Relaxed structures from a DFT study of an N vacancy near the interface of Si4O5N2 on Si(001)

They can include metastable forms and reference structures, such as a clean host or a free molecule. Learned potentials proposed many of the starting structures, and made any amorphous part.

A periodic cell (H6N21O54Si154, charge +1), relaxed in r2SCAN:
235
Lattice="11.5491 0 0 0 11.5491 0 -0.5436 -0.5228 28.8671" pbc="T T T"
O 10.919 7.303 0.153
O 3.297 11.329 0.31
O 0.396 11.366 0.299
Si 9.302 3.832 0.533
Si 10.303 11.41 0.523
O 5.13 6.028 0.582
Si 4.567 7.546 0.638
Si 4.94 11.254 0.609
Si 2.191 3.575 0.703
Si 5.175 3.277 0.838
Si 9.478 7.461 1.001
Si 2.273 7.602 1.02
Si 1.846 11.365 1.12
Si 9.569 1.796 1.809
O 5.575 8.086 1.801
Si 5.47 5.245 2.025
Si 1.805 5.549 2.046
Si 9.562 9.584 1.978
Si 5.484 1.452 2.139
Si 9.401 5.514 2.199
Si 1.845 1.83 2.255
Si 5.542 9.672 2.268
Si 1.821 9.439 2.381
Si 7.587 1.734 3.258
Si 11.355 1.871 3.418
Si 7.405 5.611 3.39
Si 11.407 5.575 3.431
Si 7.618 9.666 3.389
Si 3.665 5.581 3.515
Si 11.348 9.47 3.526
Si 3.706 1.73 3.645
Si 3.7 9.581 3.732
Si 7.502 3.668 4.725
Si 7.506 7.619 4.692
Si 11.367 -0.083 4.793
Si 7.588 -0.05 4.818
Si 11.361 7.514 4.817
Si 3.707 3.703 4.918
Si 11.383 3.72 4.861
Si 3.709 7.535 4.877
Si 3.651 11.455 5.061
Si 9.41 7.557 6.134
Si 5.668 -0.099 6.229
Si 9.48 -0.082 6.198
Si 1.752 3.707 6.236
Si 5.653 3.698 6.214
Si 9.417 3.725 6.16
Si 1.742 7.558 6.188
Si 5.653 7.58 6.181
Si 1.674 -0.092 6.26
Si 5.656 5.654 7.549
Si 9.424 5.657 7.536
Si 1.714 9.498 7.541
Si 9.449 9.503 7.512
Si 1.731 1.809 7.616
Si 5.635 1.798 7.596
Si 9.459 1.823 7.572
Si 1.75 5.654 7.577
Si 5.631 9.505 7.556
Si 3.688 1.793 8.924
Si 3.705 5.668 8.911
Si 7.541 5.667 8.944
Si 11.358 5.666 8.924
Si 3.657 9.527 8.872
Si 7.549 9.524 8.917
Si 11.361 9.516 8.908
Si 7.544 1.802 8.95
Si 11.37 1.817 8.961
Si -0.171 -0.124 10.312
Si 3.668 -0.13 10.281
Si 7.533 -0.118 10.321
Si -0.172 3.736 10.298
Si 3.69 3.722 10.263
Si 7.531 3.732 10.281
Si -0.169 7.619 10.277
Si 3.67 7.628 10.255
Si 7.544 7.615 10.282
Si 1.775 3.714 11.638
Si 5.605 3.749 11.629
Si 9.443 3.701 11.63
Si 9.471 7.64 11.638
Si 5.596 7.697 11.607
Si 1.77 -0.124 11.683
Si 5.573 -0.114 11.659
Si 9.462 -0.105 11.687
Si 1.756 7.596 11.655
Si 9.501 5.661 12.878
Si 5.554 5.751 12.87
Si 5.569 1.819 12.998
Si 1.765 5.636 12.982
Si 1.747 1.809 13.051
Si 9.439 1.816 13.061
Si 1.814 9.506 13.069
Si 9.446 9.539 13.069
Si 5.626 9.564 13.099
Si 7.532 5.818 14.075
Si -0.19 5.504 14.298
Si 3.704 5.744 14.329
Si -0.182 1.798 14.438
Si 7.467 1.781 14.381
Si 3.683 1.891 14.412
Si -0.148 9.467 14.375
Si 3.727 9.501 14.512
Si 7.554 9.655 14.516
Si 7.343 3.899 15.321
Si -0.118 7.452 15.565
Si 7.535 7.594 15.625
Si -0.215 -0.178 15.756
Si 3.773 -0.037 15.76
Si 3.633 3.87 15.754
Si -0.233 3.673 15.895
Si 3.733 7.55 15.905
Si 7.572 0.028 16.042
Si 9.081 3.897 16.785
Si 5.637 4.477 16.834
Si 9.499 7.133 16.806
Si 1.759 0.281 16.874
H 1.75 1.79 16.875
Si 5.773 6.835 16.965
Si 1.68 6.987 16.979
Si 1.762 4.529 17.079
Si 5.535 -0.003 17.339
Si 9.628 -0.02 17.394
N 9.307 5.475 17.435
O 8.327 2.805 17.849
O 5.187 10.173 18.247
O 9.366 10.242 18.346
O 6.049 3.971 18.387
O 1.358 7.795 18.401
O 10.22 1.067 18.533
N 5.627 1.37 18.474
O 6.25 7.009 18.534
N 9.811 7.667 18.465
O 2.191 4.131 18.636
Si 6.911 2.619 18.653
Si 9.706 6.034 18.977
Si 1.837 0.384 19.174
Si 9.346 9.007 19.382
O 11.103 5.4 19.53
Si 4.309 10.032 19.627
N 3.434 0.013 19.69
N 1.097 1.896 19.677
Si 4.529 1.402 19.84
O 3.25 8.81 19.776
Si 11.08 1.262 19.875
Si 7.127 7.086 19.893
Si 1.74 8.197 19.918
O 0.41 -0.321 20.01
Si 2.037 3.298 20.015
N 7.785 8.696 20.007
N 8.463 5.947 20.126
O 7.402 2.278 20.155
N 3.538 2.665 20.593
O 10.353 9.339 20.676
O 1.473 6.854 20.818
O 5.366 9.778 20.824
O 7.545 -0.315 20.896
Si 0.395 5.618 20.913
H 6.142 6.891 20.957
Si 0.331 9.816 20.988
O 10.22 1.776 21.119
O 1.28 4.252 21.118
Si 6.975 9.729 21.093
Si 7.002 1.169 21.297
N 5.317 1.167 21.39
Si 8.995 5.564 21.71
O 8.835 3.973 21.947
H 2.759 0.745 22.087
Si 3.848 1.724 22.112
N 10.696 5.883 22.061
Si 9.282 2.474 22.306
O 0.716 10.393 22.468
O 7.919 1.626 22.551
O 8.005 6.492 22.6
O 7.278 9.147 22.583
Si 7.181 7.697 23.312
O 5.593 7.338 23.359
O 3.953 2.098 23.689
O 10.129 2.457 23.655
H 1.224 4.713 23.731
Si 10.909 6.127 23.754
O 10.725 7.712 24.078
Si 1.054 10.858 24.055
O 2.534 -0.061 24.327
N 0.827 5.442 24.31
O 3.212 8.051 24.301
H 7.067 4.264 24.439
O 0.024 0.481 24.457
O 9.604 5.462 24.47
Si 4.684 7.474 24.692
Si 3.584 1.046 24.928
N 7.796 7.698 24.908
Si 10.539 1.614 24.97
N 0.871 9.448 25.003
N 7.082 4.913 25.212
Si 8.356 6.046 25.338
Si 10.895 8.741 25.328
O 4.924 0.277 25.403
O 4.575 6.01 25.413
O 9.779 9.893 25.442
Si 2.182 8.475 25.5
O 9.273 0.894 25.669
N 5.353 8.617 25.792
O -0.391 2.695 25.985
Si 1.334 5.527 25.963
Si 7.037 8.819 26.01
N 7.268 10.546 26.005
O 3.013 1.921 26.161
Si 5.708 5.129 26.207
O 1.802 7.059 26.194
Si 8.897 10.986 26.273
O 2.453 4.44 26.39
Si 5.932 -0.084 26.646
O 2.928 9.381 26.6
O 10.913 7.906 26.707
N 5.072 3.654 26.814
N 8.865 6.168 26.948
Si 3.38 3.27 27.035
N -0.017 5.234 26.996
Si 4.421 9.107 27.143
O 6.492 1.292 27.302
Si -0.391 3.584 27.34
O 6.287 6.034 27.437
Si 10.459 6.509 27.421
O 7.433 8.383 27.53
Si 6.057 2.734 27.947
N 5.075 10.54 27.854
O 9.198 10.955 27.864
Si 7.619 6.808 27.955
O 9.808 3.524 28.187
O 4.334 7.892 28.188
O 0.676 2.85 28.286
O 7.385 3.453 28.521
H 1.208 7.309 28.529
N 3.166 2.984 28.746

A periodic cell (H6N21O54Si154, charge +1), relaxed in r2SCAN:
235
Lattice="11.5491 0 0 0 11.5491 0 -0.5436 -0.5228 28.8671" pbc="T T T"
O 10.917 7.293 0.149
O 3.3 11.321 0.311
O 0.399 11.353 0.293
Si 9.304 3.822 0.526
Si 10.306 11.403 0.511
O 5.135 6.02 0.579
Si 4.566 7.535 0.64
Si 4.942 11.249 0.616
Si 2.186 3.559 0.685
Si 5.177 3.271 0.834
Si 9.477 7.448 1.002
Si 2.269 7.589 1.01
Si 1.847 11.352 1.115
Si 9.563 1.784 1.8
O 5.561 8.072 1.815
Si 5.47 5.235 2.023
Si 1.797 5.533 2.03
Si 9.558 9.575 1.966
Si 5.482 1.446 2.137
Si 1.838 1.819 2.243
Si 9.403 5.499 2.195
Si 5.537 9.661 2.271
Si 1.816 9.425 2.372
Si 7.584 1.719 3.252
Si 11.348 1.856 3.408
Si 7.404 5.596 3.383
Si 11.406 5.56 3.425
Si 7.616 9.653 3.38
Si 3.656 5.565 3.502
Si 11.342 9.457 3.515
Si 3.697 1.719 3.635
Si 3.691 9.569 3.727
Si 7.496 3.651 4.716
Si 7.502 7.605 4.679
Si 7.581 -0.065 4.811
Si 11.353 7.501 4.806
Si 11.358 11.451 4.784
Si 3.697 3.688 4.906
Si 11.375 3.703 4.852
Si 3.697 7.52 4.863
Si 3.64 11.444 5.052
Si 9.401 7.54 6.123
Si 9.471 -0.1 6.191
Si 1.743 3.687 6.226
Si 5.644 3.678 6.199
Si 9.409 3.705 6.15
Si 1.733 7.542 6.175
Si 5.643 7.564 6.161
Si 5.658 11.433 6.217
Si 1.664 -0.108 6.252
Si 5.642 5.637 7.523
Si 9.411 5.637 7.522
Si 1.702 9.479 7.53
Si 5.616 9.485 7.539
Si 9.436 9.483 7.503
Si 1.721 1.791 7.608
Si 5.624 1.779 7.585
Si 9.447 1.804 7.565
Si 1.738 5.636 7.56
Si 3.679 1.772 8.914
Si 7.53 1.778 8.941
Si 3.694 5.65 8.886
Si 7.52 5.645 8.92
Si 11.345 5.645 8.905
Si 3.646 9.504 8.859
Si 7.531 9.498 8.903
Si 11.349 9.494 8.897
Si 11.359 1.796 8.951
Si 3.682 3.71 10.24
Si 3.655 7.6 10.238
Si 3.656 -0.154 10.268
Si -0.184 -0.146 10.3
Si 7.513 -0.147 10.309
Si -0.185 3.72 10.281
Si 7.505 3.716 10.26
Si -0.183 7.593 10.261
Si 7.518 7.584 10.262
Si 1.769 3.704 11.611
Si 5.585 3.725 11.62
Si 9.419 3.694 11.597
Si 1.743 7.567 11.638
Si 9.446 7.607 11.608
Si 5.575 7.659 11.596
Si 1.759 -0.151 11.669
Si 5.555 -0.148 11.655
Si 9.444 -0.137 11.669
Si 9.484 5.642 12.865
Si 5.536 5.719 12.876
Si 1.74 1.8 13.012
Si 5.535 1.792 12.986
Si 9.393 1.808 13.008
Si 1.755 5.612 12.975
Si 9.425 9.493 13.039
Si 1.802 9.473 13.05
Si 5.601 9.518 13.088
Si 7.523 5.798 14.074
Si -0.218 1.816 14.339
Si -0.205 5.496 14.287
Si 3.686 5.704 14.34
Si -0.168 9.417 14.339
Si 7.438 1.771 14.355
Si 3.653 1.855 14.413
Si 3.704 9.451 14.51
Si 7.538 9.614 14.488
Si 7.314 3.881 15.321
Si -0.251 -0.155 15.597
Si -0.082 7.421 15.587
Si 7.559 7.57 15.628
Si 3.725 -0.087 15.753
Si -0.275 3.64 15.848
Si 3.608 3.825 15.766
Si 3.736 7.5 15.924
Si 7.523 0.002 15.984
Si 1.67 0.169 16.795
Si 9.048 3.878 16.788
Si 5.61 4.467 16.839
Si 9.535 7.107 16.817
Si 5.803 6.831 16.982
Si 1.704 6.873 17.026
Si 1.704 4.386 17.084
H 1.696 1.614 17.183
Si 5.509 -0.062 17.317
Si 9.6 -0.079 17.253
N 9.312 5.448 17.445
O 8.307 2.783 17.869
O 9.366 10.133 18.128
O 5.208 10.086 18.195
O 1.334 10.879 18.193
O 6.003 3.927 18.381
O 10.138 0.951 18.527
N 5.62 1.297 18.473
O 6.339 7.055 18.53
O 1.421 7.609 18.476
N 9.899 7.623 18.478
O 1.966 3.786 18.62
Si 6.87 2.582 18.652
Si 9.74 5.996 18.987
Si 9.499 9.042 19.317
O 11.102 5.288 19.538
Si 4.366 9.902 19.601
Si 1.728 -0.105 19.672
N 3.471 -0.135 19.679
Si 4.496 1.266 19.824
Si 10.861 1.515 19.796
O 3.357 8.637 19.802
N 0.979 1.533 19.879
Si 7.222 7.142 19.89
Si 1.928 3.032 20.049
Si 1.836 8.006 19.992
N 7.966 8.722 20.037
N 8.494 5.939 20.135
O 7.342 2.306 20.172
O 10.594 9.616 20.436
N 3.457 2.491 20.585
O 1.58 6.606 20.835
O 5.484 9.713 20.757
O 7.604 -0.278 20.873
Si 0.408 5.468 20.922
H 6.223 7 20.948
O 10.035 2.076 21.006
Si 0.62 9.835 20.956
O 1.169 4.02 21.119
Si 7.081 9.747 21.076
Si 6.981 1.168 21.294
N 5.307 1.095 21.382
Si 8.989 5.607 21.736
H 2.798 0.569 22.119
Si 3.837 1.606 22.112
O 8.656 4.069 22.111
N 10.711 5.819 22.062
Si 9.164 2.575 22.353
O 0.769 10.35 22.519
O 7.86 1.646 22.57
O 8.061 6.609 22.592
O 7.329 9.221 22.598
Si 7.21 7.773 23.326
O 5.622 7.402 23.361
O 10.127 2.435 23.609
O 3.929 2.052 23.669
H 1.181 4.638 23.78
Si 10.929 6.12 23.751
O 10.762 7.711 24.052
Si 1.068 10.843 24.078
N 0.84 5.428 24.314
O 3.22 8.068 24.314
O 2.545 -0.088 24.383
O 0.041 0.486 24.447
H 7.041 4.342 24.37
O 9.614 5.485 24.475
Si 4.697 7.495 24.689
Si 3.59 1.033 24.944
Si 10.542 1.609 24.943
N 7.815 7.724 24.925
N 0.873 9.449 25.046
N 7.085 4.929 25.189
Si 8.358 6.061 25.337
Si 10.898 8.732 25.319
O 4.941 0.286 25.417
O 4.585 6.018 25.385
O 9.784 9.889 25.426
Si 2.187 8.476 25.518
O 9.274 0.89 25.639
N 5.363 8.62 25.808
O -0.404 2.706 25.951
Si 1.336 5.524 25.97
Si 7.045 8.824 26.034
N 7.276 10.547 26.018
O 3.02 1.928 26.16
Si 5.711 5.134 26.189
O 1.801 7.054 26.197
Si 8.909 10.985 26.258
O 2.461 4.445 26.396
O 2.935 9.372 26.625
Si 5.943 -0.081 26.66
O 10.893 7.884 26.69
N 5.079 3.659 26.806
Si 3.389 3.273 27.035
N -0.017 5.222 26.999
N 8.856 6.151 26.953
Si 4.431 9.105 27.158
O 6.505 1.296 27.311
Si -0.391 3.57 27.325
O 6.281 6.034 27.425
Si 10.452 6.493 27.418
O 7.437 8.378 27.552
O 9.219 10.963 27.847
Si 6.062 2.742 27.943
N 5.085 10.54 27.865
Si 7.614 6.796 27.96
O 9.813 3.492 28.179
O 4.351 7.889 28.202
O 0.686 2.828 28.255
O 7.386 3.467 28.518
H 1.206 7.301 28.52
N 3.17 2.98 28.743

A periodic cell (H6N21O54Si154, net moment 1 μB), relaxed in r2SCAN:
235
Lattice="11.5491 0 0 0 11.5491 0 -0.5436 -0.5228 28.8671" pbc="T T T"
O 10.901 7.369 0.148
O 3.283 11.317 0.303
O 0.38 11.352 0.291
Si 10.286 11.405 0.496
Si 2.197 3.567 0.647
Si 9.286 3.859 0.578
O 5.119 6.035 0.569
Si 4.55 7.551 0.619
Si 4.928 11.258 0.596
Si 5.199 3.296 0.816
Si 9.458 7.471 0.998
Si 2.257 7.595 1.009
Si 1.831 11.354 1.108
Si 9.553 1.791 1.797
O 5.574 8.095 1.765
Si 5.458 5.256 2.017
Si 1.784 5.531 2.015
Si 9.539 9.589 1.974
Si 5.479 1.462 2.113
Si 1.831 1.83 2.218
Si 9.36 5.536 2.225
Si 5.531 9.672 2.255
Si 1.806 9.429 2.371
Si 7.576 1.722 3.249
Si 11.347 1.857 3.399
Si 7.372 5.622 3.409
Si 11.393 5.56 3.418
Si 7.599 9.661 3.388
Si 3.642 5.566 3.495
Si 11.332 9.457 3.514
Si 3.693 1.724 3.614
Si 3.688 9.564 3.717
Si 7.489 3.656 4.718
Si 7.487 7.619 4.702
Si 7.576 -0.058 4.814
Si 11.373 3.701 4.847
Si 11.352 7.498 4.805
Si 11.362 11.451 4.779
Si 3.697 3.686 4.901
Si 3.695 7.516 4.863
Si 3.643 11.445 5.035
Si 9.409 3.7 6.15
Si 9.404 7.534 6.127
Si 9.475 -0.105 6.186
Si 1.744 3.681 6.224
Si 5.641 3.673 6.205
Si 1.733 7.534 6.177
Si 5.634 7.56 6.18
Si 1.672 11.434 6.245
Si 5.654 11.43 6.218
Si 5.648 5.627 7.542
Si 9.42 5.629 7.527
Si 1.712 9.474 7.529
Si 5.617 9.483 7.549
Si 9.447 9.477 7.502
Si 1.729 1.781 7.606
Si 5.627 1.771 7.591
Si 9.455 1.794 7.563
Si 1.746 5.627 7.566
Si 3.683 1.756 8.921
Si 7.541 1.76 8.941
Si 3.698 5.633 8.905
Si 7.537 5.631 8.936
Si 11.357 5.629 8.914
Si 3.651 9.493 8.869
Si 7.543 9.486 8.903
Si 11.361 9.482 8.898
Si 11.368 1.779 8.952
Si -0.168 -0.164 10.306
Si 3.667 -0.171 10.281
Si 7.534 -0.166 10.313
Si -0.169 3.697 10.288
Si 3.691 3.685 10.258
Si 7.533 3.689 10.267
Si -0.166 7.581 10.266
Si 3.667 7.59 10.251
Si 7.541 7.577 10.274
Si 1.776 3.663 11.633
Si 5.611 3.696 11.618
Si 9.445 3.653 11.615
Si 5.594 7.647 11.604
Si 9.473 7.599 11.626
Si 1.77 -0.176 11.683
Si 5.578 -0.17 11.656
Si 9.465 -0.162 11.68
Si 1.754 7.551 11.653
Si 9.5 5.616 12.857
Si 5.561 5.693 12.862
Si 1.756 1.755 13.048
Si 5.579 1.763 12.987
Si 9.445 1.762 13.04
Si 1.765 5.585 12.974
Si 1.812 9.454 13.076
Si 5.63 9.505 13.103
Si 9.463 9.483 13.075
Si 7.541 5.778 14.068
Si -0.197 5.452 14.278
Si 3.71 5.658 14.317
Si -0.182 1.72 14.418
Si 7.481 1.728 14.366
Si 3.7 1.805 14.406
Si -0.138 9.413 14.406
Si 3.727 9.432 14.516
Si 7.568 9.602 14.512
Si 7.356 3.851 15.299
Si -0.087 7.373 15.578
Si 7.571 7.544 15.634
Si 3.64 3.777 15.744
Si -0.192 -0.218 15.783
Si 3.768 -0.113 15.771
Si -0.247 3.601 15.843
Si 3.753 7.455 15.885
Si 7.604 -0.023 16.021
Si 9.089 3.845 16.773
Si 5.645 4.418 16.808
Si 9.536 7.075 16.837
Si 1.775 0.215 16.928
H 1.77 1.718 16.915
Si 1.727 6.794 16.953
Si 5.799 6.775 16.957
Si 1.736 4.333 17.064
Si 5.578 -0.092 17.307
Si 9.64 -0.07 17.425
N 9.313 5.413 17.442
O 8.335 2.739 17.808
O 5.309 10.052 18.186
O 9.346 10.111 18.247
N 5.679 1.287 18.433
O 6.054 3.904 18.351
O 1.447 7.527 18.393
O 6.28 6.94 18.524
N 9.853 7.586 18.498
O 10.166 0.958 18.615
Si 6.923 2.556 18.62
O 2.01 3.794 18.603
Si 9.722 5.949 18.997
Si 1.862 0.075 19.237
Si 9.382 8.957 19.381
O 11.097 5.269 19.524
Si 4.386 9.881 19.55
N 3.544 -0.138 19.59
O 3.396 8.593 19.642
Si 4.553 1.266 19.782
N 1.027 1.514 19.841
Si 7.145 7.029 19.895
Si 1.89 7.92 19.903
Si 1.92 2.983 20.014
N 7.822 8.627 20.015
O 1.065 10.389 19.963
Si 10.879 1.137 20.096
O 7.401 2.28 20.135
N 8.47 5.874 20.139
N 3.494 2.479 20.535
O 10.331 9.399 20.666
O 7.593 -0.336 20.815
O 1.631 6.513 20.766
O 5.421 9.697 20.785
Si 0.422 5.414 20.895
O 10.114 2.256 21
H 6.151 6.829 20.95
Si -0.182 10.618 21.038
O 1.187 3.976 21.104
Si 7.022 9.71 21.057
N 5.356 1.093 21.342
Si 7.033 1.137 21.25
Si 8.986 5.576 21.744
H 2.878 0.514 22.074
Si 3.87 1.589 22.052
N 10.721 5.78 22.052
O 8.601 4.075 22.202
Si 9.206 2.587 22.317
O 7.932 1.592 22.516
O 8.087 6.634 22.582
O 7.312 9.228 22.59
O 0.438 10.691 22.564
O 5.63 7.396 23.35
Si 7.217 7.779 23.313
O 3.945 2.063 23.613
O 10.114 2.433 23.628
Si 10.934 6.123 23.729
H 1.229 4.686 23.768
O 10.754 7.715 24.042
Si 0.958 10.985 24.112
O 2.476 -0.01 24.337
N 0.842 5.441 24.319
O 3.218 8.088 24.269
H 7.073 4.356 24.369
O 9.627 5.504 24.484
O 0.037 0.6 24.74
Si 4.687 7.504 24.66
Si 3.561 1.076 24.891
N 7.81 7.742 24.92
Si 10.444 1.697 25.02
N 0.846 9.499 24.965
N 7.096 4.952 25.185
Si 8.369 6.085 25.329
Si 10.878 8.772 25.274
O 4.884 0.289 25.399
O 4.582 6.03 25.368
Si 2.169 8.537 25.443
O 9.763 9.937 25.38
O 9.171 0.938 25.668
N 5.342 8.623 25.792
O 10.927 2.85 26.023
Si 1.342 5.584 25.965
Si 7.021 8.832 26.022
N 7.241 10.554 26.003
O 3.011 1.998 26.102
Si 5.716 5.156 26.17
O 1.781 7.128 26.154
Si 8.871 11.003 26.241
O 2.474 4.518 26.42
Si 5.901 -0.074 26.629
O 2.917 9.43 26.557
O 10.871 7.965 26.677
N 5.088 3.682 26.791
N 8.862 6.189 26.95
Si 3.392 3.312 27.01
N 0.003 5.314 27.021
Si 4.392 9.121 27.123
O 6.462 1.297 27.289
Si -0.405 3.682 27.381
O 6.277 6.049 27.42
Si 10.451 6.573 27.414
O 7.412 8.398 27.545
N 5.057 10.543 27.846
O 9.201 10.946 27.831
Si 6.078 2.758 27.914
Si 7.608 6.818 27.949
O 0.728 2.868 28.186
O 4.278 7.904 28.166
O 7.453 3.433 28.435
O 9.918 3.686 28.4
H 1.207 7.317 28.515
N 3.191 2.987 28.722

A periodic cell (H6N21O54Si154, net moment 1 μB), relaxed in r2SCAN:
235
Lattice="11.5491 0 0 0 11.5491 0 -0.5436 -0.5228 28.8671" pbc="T T T"
O 10.904 7.347 0.155
O 0.382 11.349 0.28
O 3.281 11.313 0.292
Si 10.289 11.402 0.511
Si 9.285 3.849 0.58
O 5.126 6.029 0.567
Si 4.551 7.542 0.621
Si 4.924 11.255 0.605
Si 2.204 3.567 0.669
Si 5.202 3.292 0.826
Si 9.459 7.463 1.007
Si 2.26 7.59 1.013
Si 1.831 11.351 1.106
Si 9.553 1.786 1.801
O 5.58 8.094 1.756
Si 5.461 5.253 2.021
Si 1.783 5.53 2.025
Si 9.538 9.584 1.977
Si 5.477 1.456 2.117
Si 1.831 1.824 2.223
Si 9.358 5.526 2.227
Si 5.53 9.668 2.258
Si 1.804 9.427 2.371
Si 7.574 1.722 3.249
Si 11.346 1.855 3.402
Si 7.371 5.62 3.412
Si 11.388 5.559 3.421
Si 7.598 9.658 3.389
Si 3.643 5.565 3.498
Si 11.331 9.453 3.517
Si 3.692 1.722 3.618
Si 3.686 9.56 3.716
Si 7.481 3.654 4.721
Si 7.486 7.618 4.706
Si 7.575 -0.059 4.814
Si 11.366 3.701 4.849
Si 11.345 7.496 4.811
Si 11.358 11.448 4.781
Si 3.692 3.685 4.903
Si 3.691 7.516 4.868
Si 3.641 11.441 5.036
Si 9.398 7.534 6.134
Si 9.47 -0.105 6.188
Si 1.737 3.684 6.223
Si 5.634 3.676 6.207
Si 9.401 3.702 6.15
Si 1.728 7.535 6.18
Si 5.63 7.561 6.183
Si 1.667 11.432 6.244
Si 5.651 11.429 6.217
Si 5.638 5.627 7.541
Si 9.411 5.628 7.53
Si 1.705 9.474 7.53
Si 5.611 9.486 7.547
Si 9.438 9.48 7.504
Si 1.72 1.782 7.6
Si 5.617 1.772 7.585
Si 9.446 1.797 7.56
Si 1.737 5.627 7.565
Si 3.672 1.758 8.914
Si 7.529 1.764 8.936
Si 11.358 1.783 8.947
Si 3.689 5.636 8.905
Si 7.525 5.631 8.938
Si 11.348 5.632 8.915
Si 3.644 9.496 8.869
Si 7.533 9.493 8.904
Si 11.352 9.487 8.899
Si 3.657 7.593 10.25
Si -0.181 -0.155 10.304
Si 3.654 -0.165 10.276
Si 7.517 -0.157 10.313
Si -0.177 3.699 10.287
Si 3.678 3.684 10.253
Si 7.514 3.686 10.271
Si -0.177 7.585 10.265
Si 7.527 7.582 10.271
Si 1.767 3.664 11.627
Si 5.589 3.695 11.62
Si 9.433 3.652 11.609
Si 1.746 7.558 11.644
Si 9.458 7.606 11.616
Si 5.581 7.655 11.6
Si 1.759 -0.166 11.677
Si 5.558 -0.158 11.654
Si 9.45 -0.15 11.674
Si 9.478 5.62 12.841
Si 5.54 5.697 12.852
Si 1.746 1.761 13.049
Si 5.547 1.766 13.001
Si 9.436 1.767 13.045
Si 1.756 5.59 12.96
Si 1.803 9.463 13.062
Si 5.613 9.521 13.096
Si 9.439 9.494 13.061
Si 7.517 5.777 14.055
Si -0.211 5.448 14.249
Si 3.693 5.673 14.316
Si -0.186 1.729 14.427
Si 7.464 1.745 14.36
Si 3.669 1.825 14.438
Si -0.157 9.418 14.377
Si 3.71 9.45 14.513
Si 7.549 9.618 14.507
Si 7.331 3.861 15.302
Si -0.128 7.376 15.527
Si 7.523 7.551 15.604
Si -0.223 -0.231 15.776
Si 3.752 -0.107 15.797
Si -0.256 3.625 15.834
Si 3.621 3.811 15.765
Si 3.732 7.476 15.879
Si 7.599 -0.001 16.01
Si 9.081 3.856 16.751
Si 5.638 4.433 16.824
Si 9.49 7.09 16.773
Si 1.678 6.896 16.921
Si 1.734 0.138 16.956
Si 5.776 6.784 16.953
H 1.718 1.631 17.12
Si 1.701 4.389 17.059
Si 5.588 -0.051 17.302
Si 9.629 -0.042 17.419
N 9.292 5.432 17.415
O 8.355 2.75 17.819
O 1.364 7.906 18.239
O 5.358 10.098 18.219
O 9.315 10.186 18.317
N 5.675 1.324 18.446
O 6.073 3.931 18.376
N 9.797 7.63 18.435
O 6.259 6.977 18.525
O 10.233 0.963 18.618
Si 6.942 2.58 18.626
O 1.967 3.714 18.557
Si 9.698 6 18.947
Si 1.909 0.023 19.267
Si 9.333 8.96 19.355
O 11.124 5.42 19.476
N 3.571 -0.107 19.628
Si 4.45 9.941 19.569
Si 1.825 8.308 19.704
O 3.394 8.695 19.66
Si 4.565 1.329 19.796
N 1.086 1.457 19.95
Si 7.126 7.038 19.89
Si 1.936 3.048 20.028
N 7.797 8.641 20.029
Si 10.941 1.049 20.09
O 7.437 2.272 20.135
N 8.477 5.907 20.119
O 1.221 9.972 20.073
N 3.497 2.529 20.567
O 1.339 7.094 20.7
O 10.343 9.298 20.654
Si 0.421 5.672 20.837
O 5.428 9.718 20.832
O 7.606 -0.327 20.867
H 6.142 6.818 20.95
O 1.317 4.277 20.993
O 10.171 2.082 21.075
Si 7.033 9.717 21.096
Si -0.162 10.478 21.059
N 5.368 1.14 21.348
Si 7.046 1.158 21.266
Si 9.007 5.599 21.717
N 10.734 5.865 22.034
H 2.901 0.532 22.078
Si 3.883 1.617 22.076
O 8.704 4.063 22.11
Si 9.238 2.564 22.331
O 7.926 1.625 22.54
O 8.067 6.606 22.57
O 7.333 9.215 22.614
O 0.462 10.625 22.558
O 5.626 7.393 23.345
Si 7.217 7.757 23.321
O 3.946 2.071 23.636
O 10.108 2.462 23.665
Si 10.933 6.143 23.73
H 1.184 4.665 23.77
O 10.751 7.728 24.059
Si 0.969 10.965 24.127
O 2.478 -0.011 24.329
N 0.842 5.453 24.306
O 3.22 8.08 24.269
H 7.085 4.315 24.387
O 9.621 5.5 24.453
O 0.021 0.584 24.687
Si 4.69 7.496 24.665
Si 3.564 1.069 24.909
N 7.811 7.723 24.921
Si 10.45 1.689 25.036
N 0.853 9.491 24.981
N 7.099 4.936 25.183
Si 8.373 6.068 25.331
Si 10.881 8.771 25.304
O 4.886 0.275 25.397
O 4.589 6.019 25.363
O 9.769 9.935 25.399
Si 2.178 8.524 25.454
O 9.179 0.93 25.679
N 5.346 8.616 25.791
O 10.969 2.822 26.036
Si 1.342 5.57 25.962
Si 7.025 8.822 26.023
N 7.243 10.546 26.001
O 3.007 1.98 26.119
Si 5.719 5.143 26.173
O 1.785 7.113 26.151
Si 8.868 10.997 26.261
O 2.473 4.499 26.399
Si 5.903 -0.085 26.636
O 2.926 9.423 26.557
O 10.883 7.956 26.696
N 5.086 3.672 26.789
N 8.872 6.178 26.945
Si 3.391 3.304 27.022
N 0.005 5.299 27.015
Si 4.4 9.111 27.131
O 6.461 1.291 27.281
Si -0.394 3.668 27.395
O 6.287 6.043 27.41
Si 10.458 6.558 27.425
O 7.424 8.387 27.54
N 5.061 10.534 27.849
O 9.192 10.943 27.845
Si 6.076 2.749 27.922
Si 7.617 6.807 27.952
O 0.736 2.865 28.203
O 4.28 7.883 28.156
O 7.455 3.426 28.428
O 9.911 3.672 28.386
H 1.209 7.308 28.518
N 3.193 2.99 28.729
